Relaxed structures: Au5Sn with Pt on 6 of 20 Au sites

The cell and atoms relaxed within their starting symmetry. The learned potential PET-MAD chose the sites of any additives.

The crystal (Au14Pt6Sn4), relaxed in r2SCAN:
24
Lattice="7.5683 0.0254 -0.1937 0.7501 7.4228 -0.16 3.2455 2.9156 7.4538" pbc="T T T"
Au 6.405 1.317 -0.187
Pt 3.127 5.036 -0.153
Sn 4.646 7.351 -0.012
Sn 0.693 3.79 0.068
Pt 6.857 5.849 0.925
Au 1.802 7.276 0.984
Pt 2.677 2.134 1.079
Au 5.191 3.601 1.079
Au 7.54 2.311 2.255
Pt 5.833 8.3 2.268
Au 4.094 5.97 2.443
Pt 1.677 4.635 2.477
Sn 7.919 6.943 3.246
Sn 3.601 3.02 3.47
Au 6.347 4.565 3.533
Pt 2.791 8.205 3.554
Au 8.56 3.286 4.765
Au 5.181 7.026 4.79
Au 9.995 5.82 4.872
Au 5.828 2.112 4.968
Au 8.805 8.148 5.829
Au 4.647 4.41 5.985
Au 3.916 9.262 6.031
Au 7.322 5.567 6.059
